Relaxed structures from a DFT study of interstitial Cu at the I1 stacking fault on (0001) in GaN (P63mc)

They can include metastable forms and reference structures, such as a clean host or a free molecule. Learned potentials proposed many of the starting structures, and made any amorphous part.

A guest at one site (CuGa108N108, charge +1), relaxed in r2SCAN:
217
Lattice="9.551 -5.5143 0 0 11.0286 0 -1.5918 0.9191 23.3344" pbc="T T T"
Ga 1.593 2.758 -0.002
Ga 0.001 5.514 -0.001
Ga 3.184 5.514 -0.002
N 4.776 -2.757 1.948
N 7.96 -2.757 1.949
N 0 0 1.948
N 3.184 0 1.948
N 6.368 0 1.948
N 4.776 2.757 1.948
N 7.96 2.758 1.948
N 6.368 5.514 1.948
N 1.593 8.272 1.949
N 1.593 2.758 1.95
N 0.001 5.514 1.951
N 3.184 5.514 1.95
Ga 6.368 -3.676 2.579
Ga 1.592 -0.918 2.579
Ga 4.776 -0.919 2.58
Ga 7.959 -0.919 2.58
Ga 0 1.838 2.58
Ga 3.185 1.838 2.58
Ga 6.368 1.838 2.579
Ga 1.593 4.596 2.583
Ga 4.777 4.595 2.58
Ga 7.96 4.596 2.58
Ga 0 7.354 2.58
Ga 3.185 7.354 2.58
N 6.367 -3.676 4.533
N 1.593 -0.918 4.533
N 4.776 -0.919 4.534
N 7.957 -0.919 4.536
N -0.001 1.836 4.536
N 3.186 1.836 4.536
N 6.369 1.838 4.533
N 1.593 4.596 4.541
N 4.779 4.595 4.536
N 7.96 4.596 4.534
N 0 7.355 4.536
N 3.185 7.355 4.536
Ga 4.779 -2.755 5.164
Ga 7.958 -2.758 5.161
Ga 3.184 -0.003 5.164
Ga 6.365 0.002 5.164
Ga 1.593 2.752 5.159
Ga 4.778 2.756 5.162
Ga 7.957 2.759 5.164
Ga -0.004 5.517 5.159
Ga 3.189 5.517 5.159
Ga 6.371 5.516 5.164
Ga 1.592 8.274 5.161
Ga 0.001 11.026 5.164
N 4.781 -2.754 7.122
N 7.956 -2.759 7.12
N 3.185 -0.005 7.122
N 6.363 0.003 7.122
N 1.592 2.748 7.121
N 4.78 2.755 7.12
N 7.955 2.76 7.122
N -0.008 5.52 7.121
N 3.193 5.52 7.121
N 6.373 5.517 7.122
N 1.592 8.276 7.12
N 0 11.024 7.122
Ga 7.948 -0.923 7.738
Ga -0.009 1.831 7.739
Ga 3.194 1.831 7.739
Ga 1.592 4.596 7.701
Ga 4.788 4.591 7.739
Ga -0.001 7.365 7.738
Ga 3.186 7.365 7.738
Ga 1.592 -0.916 7.758
Ga 4.776 -0.919 7.756
Ga 6.37 1.837 7.758
Ga 7.96 4.596 7.756
Ga 6.366 7.352 7.758
N 1.593 4.596 9.647
N 6.367 -3.676 9.719
N 1.592 -0.918 9.719
N 4.776 -0.919 9.716
N 7.929 -0.928 9.703
N -0.023 1.817 9.703
N 3.208 1.817 9.703
N 6.369 1.838 9.719
N 4.807 4.586 9.703
N 7.96 4.596 9.716
N -0.007 7.384 9.703
N 3.192 7.384 9.703
Ga 1.592 2.651 10.272
Ga -0.092 5.568 10.271
Ga 3.276 5.568 10.271
Ga 7.955 -2.759 10.355
Ga 4.789 -2.744 10.359
Ga 3.189 -0.017 10.359
Ga 6.35 0.005 10.359
Ga 4.781 2.755 10.355
Ga 7.947 2.77 10.359
Ga 6.385 5.519 10.359
Ga 1.592 8.277 10.355
Ga -0.004 11.012 10.359
Cu 1.592 4.596 11.652
N 4.776 -2.751 12.315
N 7.932 -2.773 12.313
N 3.19 -0.002 12.315
N 6.363 -0.003 12.315
N 1.592 2.7 12.342
N 4.804 2.742 12.313
N 7.96 2.764 12.315
N -0.05 5.544 12.342
N 3.234 5.544 12.342
N 6.373 5.511 12.315
N 1.592 8.304 12.313
N -0.005 11.026 12.315
Ga 3.195 -1.829 12.971
Ga 6.355 -1.833 12.971
Ga 1.592 0.875 12.981
Ga 4.778 0.906 12.971
Ga 7.921 0.942 12.981
Ga -0.091 3.624 13.045
Ga 3.276 3.624 13.045
Ga 6.38 3.681 12.971
Ga 7.958 6.42 12.971
Ga 1.592 6.54 13.045
Ga 4.814 6.456 12.981
Ga -0.01 9.199 12.971
N 7.96 -4.595 14.919
N 3.185 -1.838 14.919
N 6.368 -1.837 14.919
N 1.592 0.912 14.924
N 4.776 0.919 14.919
N 7.954 0.923 14.924
N 6.368 3.677 14.919
N 4.782 6.437 14.924
N 0 9.191 14.919
N -0.008 3.672 14.953
N 3.193 3.672 14.953
N 1.592 6.444 14.953
Ga 4.775 -2.753 15.572
Ga 7.943 -2.766 15.588
Ga 3.187 -0.001 15.572
Ga 6.365 -0.002 15.572
Ga 1.592 2.746 15.577
Ga 4.793 2.748 15.588
Ga 7.96 2.761 15.572
Ga -0.01 5.521 15.577
Ga 3.194 5.52 15.577
Ga 6.37 5.513 15.572
Ga 1.592 8.291 15.588
Ga -0.003 11.028 15.572
N 4.775 -2.756 17.516
N 7.956 -2.759 17.524
N 0 0 17.516
N 3.185 0.001 17.516
N 6.368 -0.001 17.516
N 1.592 2.756 17.517
N 4.78 2.755 17.524
N 7.96 2.758 17.516
N -0.001 5.515 17.517
N 3.185 5.515 17.517
N 6.368 5.514 17.516
N 1.592 8.276 17.524
Ga 3.186 -1.836 18.165
Ga 6.365 -1.837 18.165
Ga 1.592 0.918 18.162
Ga 4.777 0.917 18.165
Ga 7.958 0.92 18.162
Ga 0 3.676 18.161
Ga 3.185 3.676 18.161
Ga 6.371 3.677 18.165
Ga 1.592 6.434 18.161
Ga 4.778 6.435 18.162
Ga 7.959 6.431 18.165
Ga -0.001 9.193 18.165
N 7.96 -4.595 20.109
N 3.185 -1.838 20.109
N 6.367 -1.837 20.109
N 1.592 0.919 20.107
N 4.776 0.919 20.109
N 7.959 0.92 20.107
N 0 3.677 20.106
N 3.184 3.677 20.106
N 6.369 3.677 20.109
N 1.592 6.434 20.106
N 4.777 6.434 20.107
N 0 9.191 20.109
Ga 4.776 -2.757 20.749
Ga 7.96 -2.757 20.748
Ga 0.001 0 20.749
Ga 3.184 0 20.749
Ga 6.368 0.001 20.749
Ga 1.592 2.757 20.747
Ga 4.776 2.758 20.747
Ga 7.96 2.757 20.749
Ga 0 5.515 20.747
Ga 3.184 5.515 20.747
Ga 6.368 5.515 20.749
Ga 1.592 8.272 20.748
N 4.776 -2.757 22.696
N 7.96 -2.757 22.696
N 0.001 0 22.696
N 3.184 0 22.696
N 6.368 0.001 22.697
N 1.592 2.758 22.695
N 4.776 2.758 22.695
N 7.96 2.757 22.697
N 0.001 5.515 22.696
N 3.184 5.515 22.695
N 6.368 5.515 22.696
N 1.592 8.271 22.696
Ga 3.184 -1.838 23.331
Ga 6.368 -1.838 23.332
Ga -1.591 0.92 23.331
Ga 1.592 0.92 23.332
Ga 4.776 0.92 23.331
Ga 3.184 3.677 23.331
Ga 6.368 3.676 23.331
Ga 4.776 6.433 23.332
Ga 0.001 9.191 23.332

A guest at one site (CuGa108N108, charge +1), relaxed in r2SCAN:
217
Lattice="9.551 -5.5143 0 0 11.0286 0 -1.5918 0.9191 23.3344" pbc="T T T"
N 7.959 -2.757 1.942
N 0 -0.001 1.942
N 3.183 -0.002 1.946
N 6.366 -0.001 1.942
N 1.591 2.756 1.948
N 4.775 2.756 1.948
N 7.958 2.757 1.942
N -0.002 5.514 1.946
N 3.183 5.514 1.948
N 6.368 5.514 1.946
N 1.591 8.27 1.942
N 4.775 8.27 1.942
Ga 6.367 -3.674 2.572
Ga 4.777 -0.922 2.572
Ga 7.956 -0.921 2.572
Ga -0.003 1.836 2.573
Ga 3.183 1.836 2.573
Ga 6.37 1.836 2.573
Ga 1.59 4.596 2.573
Ga 4.777 4.596 2.573
Ga 7.962 4.594 2.572
Ga -0.001 7.355 2.572
Ga 3.183 7.355 2.573
Ga 1.589 10.107 2.572
N 6.369 -3.671 4.529
N 4.779 -0.924 4.529
N 7.953 -0.921 4.529
N -0.005 1.835 4.531
N 3.183 1.832 4.536
N 6.371 1.835 4.531
N 1.587 4.597 4.536
N 4.78 4.597 4.536
N 7.965 4.593 4.529
N -0.002 7.358 4.529
N 3.183 7.357 4.531
N 1.587 10.104 4.529
Ga 3.183 -0.018 5.142
Ga 1.586 2.753 5.146
Ga 4.78 2.753 5.146
Ga -0.015 5.522 5.142
Ga 3.183 5.52 5.146
Ga 6.382 5.522 5.142
Ga 7.959 -2.755 5.165
Ga 0.002 -0.002 5.165
Ga 6.364 -0.001 5.165
Ga 7.958 2.759 5.165
Ga 1.589 8.269 5.165
Ga 4.777 8.269 5.165
N 7.963 -2.751 7.126
N 0.007 0 7.126
N 3.183 -0.046 7.103
N 6.359 0 7.126
N 1.583 2.752 7.113
N 4.783 2.752 7.113
N 7.955 2.763 7.126
N -0.04 5.536 7.103
N 3.183 5.523 7.113
N 6.406 5.536 7.103
N 1.588 8.264 7.126
N 4.779 8.264 7.126
Ga 3.183 1.76 7.684
Ga 1.524 4.633 7.684
Ga 4.842 4.633 7.684
Ga 6.375 -3.664 7.764
Ga 4.782 -0.933 7.765
Ga 7.944 -0.919 7.765
Ga -0.006 1.834 7.761
Ga 6.373 1.834 7.761
Ga 7.974 4.595 7.765
Ga -0.008 7.364 7.764
Ga 3.183 7.359 7.761
Ga 1.585 10.096 7.764
Cu 3.183 3.676 9.135
N 6.367 -3.672 9.72
N 4.78 -0.922 9.72
N 7.955 -0.923 9.72
N -0.034 1.818 9.72
N 3.183 1.779 9.737
N 6.401 1.818 9.72
N 1.541 4.624 9.737
N 4.826 4.624 9.737
N 7.963 4.592 9.72
N 0 7.357 9.72
N 3.183 7.391 9.72
N 1.587 10.107 9.72
Ga 7.944 -2.752 10.371
Ga 4.788 -2.747 10.371
Ga 3.183 -0.044 10.382
Ga 6.369 -0.017 10.371
Ga 7.974 2.762 10.371
Ga -0.038 5.535 10.382
Ga 6.405 5.535 10.382
Ga 1.579 8.281 10.371
Ga -0.003 11.012 10.371
Ga 1.486 2.696 10.453
Ga 4.88 2.696 10.453
Ga 3.183 5.635 10.453
N 4.777 -2.759 12.322
N 7.959 -2.756 12.322
N 0.002 -0.002 12.322
N 3.183 -0.007 12.327
N 6.365 -0.002 12.322
N 7.959 2.759 12.322
N -0.006 5.517 12.327
N 6.373 5.517 12.327
N 1.59 8.27 12.322
N 1.583 2.751 12.358
N 4.784 2.751 12.358
N 3.183 5.524 12.358
Ga 7.966 -4.592 12.978
Ga 6.367 -1.839 12.977
Ga 1.592 0.901 12.991
Ga 4.775 0.901 12.991
Ga 7.952 0.922 12.978
Ga -0.016 3.685 12.991
Ga 3.183 3.676 12.982
Ga 6.382 3.685 12.991
Ga 1.576 6.441 12.991
Ga 4.791 6.441 12.991
Ga 0 9.19 12.977
Ga 3.183 9.182 12.978
N 7.961 -4.595 14.922
N 6.367 -1.839 14.921
N 1.592 0.915 14.929
N 4.774 0.915 14.929
N 7.957 0.92 14.922
N -0.003 3.678 14.929
N 3.183 3.676 14.921
N 6.369 3.678 14.929
N 1.588 6.434 14.929
N 4.778 6.434 14.929
N 0 9.19 14.921
N 3.183 9.187 14.922
Ga 4.776 -2.756 15.571
Ga 7.957 -2.758 15.571
Ga 3.183 -0.005 15.573
Ga 6.368 -0.002 15.571
Ga 1.591 2.756 15.569
Ga 4.776 2.756 15.569
Ga 7.961 2.756 15.571
Ga -0.004 5.516 15.573
Ga 3.183 5.514 15.569
Ga 6.37 5.516 15.573
Ga 1.591 8.272 15.571
Ga -0.002 11.026 15.571
N 4.775 -2.757 17.515
N 7.958 -2.758 17.515
N 3.183 -0.002 17.516
N 6.368 -0.001 17.515
N 1.591 2.757 17.513
N 4.775 2.757 17.513
N 7.959 2.756 17.515
N -0.001 5.514 17.516
N 3.183 5.514 17.513
N 6.368 5.514 17.516
N 1.591 8.271 17.515
N -0.001 11.028 17.515
Ga 7.959 -4.596 18.158
Ga 6.367 -1.839 18.157
Ga 1.591 0.919 18.156
Ga 4.775 0.918 18.156
Ga 7.959 0.919 18.158
Ga 0 3.675 18.156
Ga 3.183 3.676 18.155
Ga 6.367 3.675 18.156
Ga 1.591 6.433 18.156
Ga 4.775 6.433 18.156
Ga 0 9.19 18.157
Ga 3.183 9.189 18.158
N 7.959 -4.596 20.105
N 6.367 -1.839 20.104
N 1.591 0.919 20.103
N 4.775 0.919 20.103
N 7.959 0.918 20.105
N 0 3.676 20.104
N 3.183 3.676 20.103
N 6.367 3.675 20.103
N 1.591 6.432 20.104
N 4.775 6.432 20.103
N 0 9.19 20.104
N 3.183 9.19 20.105
Ga 7.959 -2.757 20.741
Ga 0 -0.001 20.741
Ga 3.183 0 20.74
Ga 6.367 0 20.741
Ga 1.591 2.757 20.742
Ga 4.775 2.757 20.74
Ga 7.959 2.756 20.741
Ga 0 5.514 20.742
Ga 3.183 5.514 20.742
Ga 6.367 5.514 20.74
Ga 1.591 8.27 20.741
Ga 4.775 8.27 20.741
N 7.959 -2.757 22.692
N 0 -0.001 22.691
N 3.183 -0.001 22.691
N 6.367 0 22.691
N 1.591 2.757 22.693
N 4.774 2.757 22.691
N 7.958 2.756 22.691
N 0 5.514 22.694
N 3.183 5.514 22.693
N 6.367 5.514 22.691
N 1.591 8.27 22.692
N 4.775 8.27 22.691
Ga 7.959 -4.596 23.323
Ga 3.183 -1.839 23.323
Ga 6.367 -1.839 23.323
Ga 1.591 0.918 23.325
Ga 4.775 0.919 23.323
Ga 7.958 0.919 23.325
Ga 0 3.675 23.326
Ga 3.183 3.675 23.326
Ga 6.367 3.676 23.323
Ga 1.591 6.433 23.326
Ga 4.776 6.433 23.325
Ga -0.001 9.19 23.323

A guest at one site (CuGa108N108, charge +1), relaxed in r2SCAN:
217
Lattice="9.551 -5.5143 0 0 11.0286 0 -1.5918 0.9191 23.3344" pbc="T T T"
Ga 7.951 -2.743 0.001
Ga 9.546 5.513 0.001
Ga 1.599 8.259 0.001
Cu 3.946 2.278 0.803
N 7.938 -2.76 1.948
N 6.354 0.005 1.938
N 7.941 2.744 1.939
N -0.007 5.503 1.945
N 3.18 5.503 1.938
N 6.345 5.507 1.938
N 1.577 8.257 1.948
N 4.761 8.273 1.945
N 3.149 -0.009 1.976
N 1.565 2.734 1.976
N -0.023 11.017 1.95
N 4.735 2.735 2.344
Ga 4.763 -0.919 2.605
Ga 7.946 -0.923 2.594
Ga -0.041 1.825 2.609
Ga 1.584 4.587 2.604
Ga 7.934 4.582 2.597
Ga -0.014 7.34 2.596
Ga 3.173 7.345 2.594
Ga 6.348 7.348 2.596
Ga 1.559 10.082 2.609
Ga 6.372 1.821 2.65
Ga 4.762 4.609 2.65
Ga 3.059 1.768 2.852
N 7.947 -0.926 4.543
N 7.944 4.588 4.547
N -0.011 7.345 4.543
N 3.17 7.347 4.543
N 6.354 7.348 4.543
N 4.762 -0.921 4.555
N -0.021 1.831 4.556
N 6.379 1.82 4.599
N 1.582 4.587 4.555
N 4.764 4.617 4.599
N 1.574 10.097 4.556
N 3.129 1.808 4.719
Ga 7.939 -2.761 5.195
Ga 6.36 -0.013 5.214
Ga 4.777 2.759 5.201
Ga 7.958 2.753 5.211
Ga -0.015 5.51 5.192
Ga 3.168 5.516 5.214
Ga 6.361 5.517 5.211
Ga 1.578 8.258 5.195
Ga 4.764 8.263 5.192
Ga -0.017 11.02 5.2
Ga 3.165 -0.05 5.256
Ga 1.538 2.768 5.256
N 7.948 -2.76 7.143
N -0.011 5.512 7.141
N 1.583 8.265 7.143
N 4.767 8.265 7.141
N -0.008 11.026 7.148
N 3.175 -0.02 7.185
N 6.358 -0.01 7.158
N 1.569 2.762 7.185
N 4.769 2.755 7.155
N 7.956 2.757 7.155
N 3.169 5.513 7.158
N 6.365 5.514 7.155
Ga 4.773 -0.932 7.801
Ga 7.953 -0.923 7.788
Ga -0.018 1.832 7.799
Ga 3.176 1.835 7.787
Ga 6.36 1.835 7.785
Ga 1.579 4.602 7.802
Ga 4.768 4.593 7.786
Ga 7.953 4.593 7.792
Ga -0.007 7.347 7.787
Ga 3.176 7.351 7.788
Ga 6.359 7.351 7.788
Ga 1.576 10.098 7.799
N 6.364 -3.676 9.736
N 4.774 -0.923 9.745
N 7.958 -0.919 9.737
N -0.006 1.836 9.744
N 3.18 1.838 9.738
N 6.364 1.837 9.736
N 1.588 4.598 9.746
N 4.772 4.596 9.737
N 7.956 4.596 9.74
N -0.003 7.35 9.736
N 3.181 7.353 9.737
N 1.585 10.106 9.744
Ga 7.955 -2.756 10.37
Ga 3.18 0 10.368
Ga 6.366 0.001 10.368
Ga 1.589 2.757 10.369
Ga 4.772 2.757 10.367
Ga 7.956 2.757 10.365
Ga -0.003 5.514 10.374
Ga 3.182 5.515 10.371
Ga 6.364 5.515 10.368
Ga 1.588 8.268 10.37
Ga 4.773 8.269 10.371
Ga -0.004 11.028 10.373
N 4.778 -2.757 12.322
N 7.963 -2.753 12.322
N 0.004 0.004 12.324
N 3.185 0.004 12.323
N 6.369 0.004 12.32
N 1.596 2.761 12.325
N 4.777 2.761 12.323
N 7.961 2.761 12.319
N 0.003 5.516 12.326
N 3.186 5.516 12.326
N 6.369 5.517 12.323
N 1.594 8.271 12.322
Ga 7.963 -4.591 12.949
Ga 3.186 -1.835 12.947
Ga 6.371 -1.835 12.949
Ga 7.961 0.923 12.948
Ga 0.003 9.194 12.949
Ga 1.595 0.924 12.957
Ga 4.778 0.924 12.954
Ga 0.005 3.677 12.957
Ga 3.187 3.679 12.959
Ga 6.37 3.678 12.953
Ga 1.596 6.435 12.957
Ga 4.777 6.436 12.956
N 7.969 -4.588 14.899
N 3.191 -1.832 14.897
N 6.377 -1.833 14.9
N 1.598 0.93 14.914
N 4.784 0.927 14.912
N 7.967 0.925 14.898
N 0.011 3.678 14.914
N 3.192 3.682 14.92
N 6.374 3.679 14.911
N 1.602 6.438 14.914
N 4.78 6.44 14.913
N 0.008 9.198 14.9
Ga 7.965 -2.754 15.53
Ga 4.784 -2.743 15.525
Ga 0.005 0.005 15.53
Ga 3.19 0.002 15.525
Ga 6.381 0.004 15.525
Ga 1.602 2.764 15.547
Ga 4.784 2.763 15.541
Ga 7.974 2.76 15.525
Ga 0.003 5.52 15.526
Ga 3.192 5.52 15.542
Ga 6.381 5.523 15.52
Ga 1.6 8.284 15.526
N 7.968 -2.752 17.485
N 4.789 -2.735 17.477
N 0.008 0.007 17.485
N 3.191 -0.001 17.478
N 6.389 0.003 17.478
N 1.612 2.77 17.524
N 4.791 2.765 17.518
N 7.984 2.76 17.477
N 0.001 5.523 17.478
N 3.197 5.525 17.518
N 6.392 5.53 17.47
N 1.604 8.29 17.478
Ga 7.977 -4.584 18.122
Ga 3.195 -1.834 18.122
Ga 6.382 -1.828 18.119
Ga 1.603 0.908 18.104
Ga 4.789 0.896 18.086
Ga 7.967 0.929 18.122
Ga -0.005 3.693 18.105
Ga 3.205 3.69 18.127
Ga 6.41 3.698 18.084
Ga 1.578 6.459 18.086
Ga 4.815 6.462 18.084
Ga 0.014 9.201 18.119
N 4.795 0.867 20.036
N 6.44 3.707 20.03
N 1.555 6.479 20.036
N 4.837 6.483 20.03
N 7.978 -4.583 20.081
N 3.196 -1.835 20.081
N 6.388 -1.829 20.076
N 1.602 0.9 20.059
N 7.967 0.93 20.081
N -0.013 3.696 20.059
N 0.017 9.206 20.076
N 3.227 3.703 20.202
Ga 1.533 2.725 20.613
Ga 4.94 2.678 20.567
Ga 3.196 5.699 20.567
Ga 7.958 -2.754 20.725
Ga 4.8 -2.724 20.724
Ga 0.001 0 20.724
Ga 3.193 -0.002 20.719
Ga 6.394 -0.01 20.728
Ga 7.999 2.764 20.724
Ga 0.002 5.525 20.719
Ga 6.389 5.528 20.714
Ga 1.596 8.302 20.728
Ga 3.402 3.804 22.373
N 4.921 2.712 22.53
N 3.216 5.665 22.529
N 1.509 2.71 22.564
N 7.939 -2.76 22.681
N 4.785 -2.736 22.675
N 3.185 0.005 22.675
N 6.37 0.006 22.68
N 7.981 2.757 22.675
N 0.004 5.515 22.675
N 6.366 5.515 22.669
N 1.597 8.273 22.68
N -0.014 11.014 22.681
Ga 3.188 -1.84 23.33
Ga 1.574 0.862 23.325
Ga 4.774 0.929 23.323
Ga -0.059 3.691 23.325
Ga 6.404 3.682 23.327
Ga -1.592 6.44 23.33
Ga 1.599 6.429 23.323
Ga 4.798 6.464 23.327

A guest at one site (CuGa108N108, charge +1), relaxed in r2SCAN:
217
Lattice="9.551 -5.5143 0 0 11.0286 0 -1.5918 0.9191 23.3344" pbc="T T T"
Ga 7.96 -2.757 -0.002
Ga 0 0.001 -0.001
Ga 3.184 0.001 -0.001
Ga 1.592 2.758 -0.001
Ga 7.959 2.759 -0.002
Ga 3.184 5.515 -0.002
N 4.776 -2.756 1.948
N 7.961 -2.757 1.95
N 6.368 0 1.948
N 4.774 2.757 1.949
N 7.959 2.759 1.949
N 0.001 5.515 1.949
N 3.183 5.515 1.949
N 6.368 5.515 1.949
N 1.592 8.274 1.949
N 0 0.001 1.953
N 3.184 0.001 1.952
N 1.592 2.758 1.953
Ga 6.368 -3.675 2.577
Ga 1.592 -0.918 2.583
Ga 4.776 -0.918 2.581
Ga 7.96 -0.919 2.577
Ga 0.001 1.839 2.584
Ga 3.184 1.839 2.583
Ga 6.367 1.839 2.577
Ga 1.592 4.597 2.582
Ga 4.775 4.595 2.577
Ga 7.959 4.596 2.582
Ga 0.001 7.354 2.577
Ga 3.184 7.354 2.577
N 6.369 -3.676 4.531
N 1.592 -0.918 4.542
N 4.778 -0.919 4.538
N 7.961 -0.919 4.531
N 0.001 1.839 4.542
N 3.184 1.839 4.542
N 6.366 1.839 4.531
N 1.592 4.598 4.539
N 4.775 4.595 4.531
N 7.958 4.595 4.539
N 0.001 7.355 4.531
N 3.184 7.355 4.531
Ga 7.957 -2.755 5.164
Ga 3.186 0 5.166
Ga 6.373 0.002 5.158
Ga 1.592 2.761 5.166
Ga 4.778 2.759 5.163
Ga 7.958 2.753 5.158
Ga -0.004 5.519 5.158
Ga 3.188 5.519 5.158
Ga 6.362 5.517 5.158
Ga 1.592 8.27 5.163
Ga 4.777 8.267 5.158
Ga -0.002 11.028 5.166
N 7.956 -2.754 7.122
N 3.193 -0.004 7.132
N 6.38 0.002 7.114
N 7.954 2.747 7.114
N 1.592 2.768 7.133
N 4.779 2.76 7.122
N -0.007 5.526 7.114
N 3.191 5.526 7.114
N 6.355 5.516 7.115
N 1.592 8.269 7.122
N 4.781 8.261 7.114
N -0.008 11.025 7.132
Ga 4.803 -0.934 7.712
Ga -0.005 1.842 7.741
Ga 3.189 1.842 7.741
Ga 1.592 4.628 7.713
Ga 7.932 4.581 7.713
Ga 1.592 10.104 7.741
Ga 7.966 -0.918 7.756
Ga 6.364 1.833 7.756
Ga 4.769 4.596 7.756
Ga 6.371 7.348 7.756
Ga -0.003 7.359 7.756
Ga 3.187 7.359 7.756
N 4.874 -0.975 9.677
N 7.982 -0.921 9.716
N -0.011 1.846 9.704
N 3.195 1.845 9.704
N 6.354 1.821 9.716
N 7.862 4.54 9.677
N 4.753 4.594 9.716
N 1.592 4.709 9.677
N 6.381 7.335 9.716
N -0.009 7.374 9.716
N 3.193 7.374 9.716
N 1.592 10.098 9.704
Ga 3.354 -0.097 10.264
Ga 1.592 2.953 10.264
Ga -0.168 10.933 10.265
Ga 7.955 -2.753 10.368
Ga 6.411 -0.003 10.366
Ga 7.935 2.724 10.366
Ga 4.78 2.761 10.368
Ga 6.325 5.511 10.366
Ga -0.017 5.554 10.366
Ga 3.202 5.554 10.366
Ga 4.801 8.238 10.366
Ga 1.592 8.267 10.368
Cu 1.594 0.92 11.066
N 4.78 -2.759 12.316
N 7.959 -2.756 12.32
N 3.194 -0.005 12.329
N 6.372 -0.001 12.316
N 1.592 2.77 12.329
N 4.776 2.759 12.32
N 7.955 2.756 12.316
N 0 5.52 12.316
N 3.184 5.52 12.316
N 6.363 5.513 12.316
N 1.592 8.272 12.32
N -0.01 11.024 12.329
Ga 6.368 -1.837 12.972
Ga 4.787 0.923 12.973
Ga 7.959 0.92 12.974
Ga -0.008 3.685 12.973
Ga 3.192 3.685 12.973
Ga 6.368 3.677 12.972
Ga 1.592 6.434 12.972
Ga 4.776 6.434 12.974
Ga 7.948 6.437 12.973
Ga -0.003 9.18 12.973
Ga 3.187 9.181 12.973
Ga 1.591 0.92 13.222
N 7.959 -4.595 14.923
N 3.184 -1.837 14.923
N 6.368 -1.837 14.918
N 4.776 0.92 14.923
N 7.959 0.92 14.918
N 0 3.677 14.923
N 3.184 3.677 14.923
N 6.367 3.677 14.919
N 1.592 6.435 14.919
N 4.776 6.434 14.918
N 0 9.192 14.923
N 1.592 0.92 15.065
Ga 4.779 -2.759 15.568
Ga 7.958 -2.755 15.571
Ga 3.219 -0.019 15.613
Ga 6.372 0 15.568
Ga 1.592 2.799 15.613
Ga 4.777 2.759 15.571
Ga 7.956 2.755 15.568
Ga -0.001 5.519 15.568
Ga 3.185 5.519 15.568
Ga 6.364 5.514 15.568
Ga 1.592 8.271 15.571
Ga -0.035 11.009 15.613
N 4.776 -2.757 17.514
N 7.96 -2.756 17.517
N 3.192 -0.003 17.542
N 6.368 0.001 17.514
N 1.592 2.767 17.542
N 4.775 2.758 17.517
N 7.959 2.757 17.514
N 0 5.516 17.514
N 3.184 5.516 17.514
N 6.367 5.515 17.514
N 1.592 8.273 17.517
N -0.007 11.025 17.542
Ga 7.952 -4.592 18.17
Ga 6.367 -1.837 18.159
Ga 1.592 0.92 18.167
Ga 4.783 0.923 18.17
Ga 7.959 0.92 18.159
Ga -0.006 3.682 18.17
Ga 3.19 3.682 18.17
Ga 6.368 3.678 18.159
Ga 1.592 6.433 18.159
Ga 4.776 6.434 18.159
Ga -0.001 9.184 18.17
Ga 3.185 9.184 18.17
N 7.957 -4.593 20.113
N 6.367 -1.837 20.106
N 1.592 0.92 20.111
N 4.778 0.921 20.113
N 7.959 0.92 20.106
N -0.002 3.678 20.113
N 3.186 3.678 20.113
N 6.368 3.678 20.106
N 1.592 6.433 20.106
N 4.776 6.434 20.106
N 0 9.189 20.113
N 3.184 9.189 20.113
Ga 4.777 -2.757 20.749
Ga -0.001 0.001 20.749
Ga 3.184 0.001 20.748
Ga 6.369 0 20.749
Ga 1.592 2.759 20.749
Ga 7.958 2.757 20.749
Ga 0 5.517 20.749
Ga 3.184 5.517 20.749
Ga 6.366 5.515 20.749
Ga 7.958 -2.755 20.751
Ga 4.778 2.759 20.751
Ga 1.592 8.27 20.751
N 4.777 -2.757 22.697
N 7.96 -2.756 22.699
N 0 0.002 22.698
N 3.184 0.001 22.697
N 6.368 0 22.697
N 1.591 2.758 22.698
N 4.776 2.758 22.698
N 7.959 2.758 22.697
N 0 5.515 22.697
N 3.184 5.516 22.697
N 6.368 5.515 22.697
N 1.592 8.272 22.698
Ga 3.184 -1.837 23.331
Ga 4.776 0.919 23.331
Ga 3.183 3.677 23.331
Ga -1.591 6.434 23.332
Ga 4.776 6.434 23.332
Ga 0 9.192 23.331
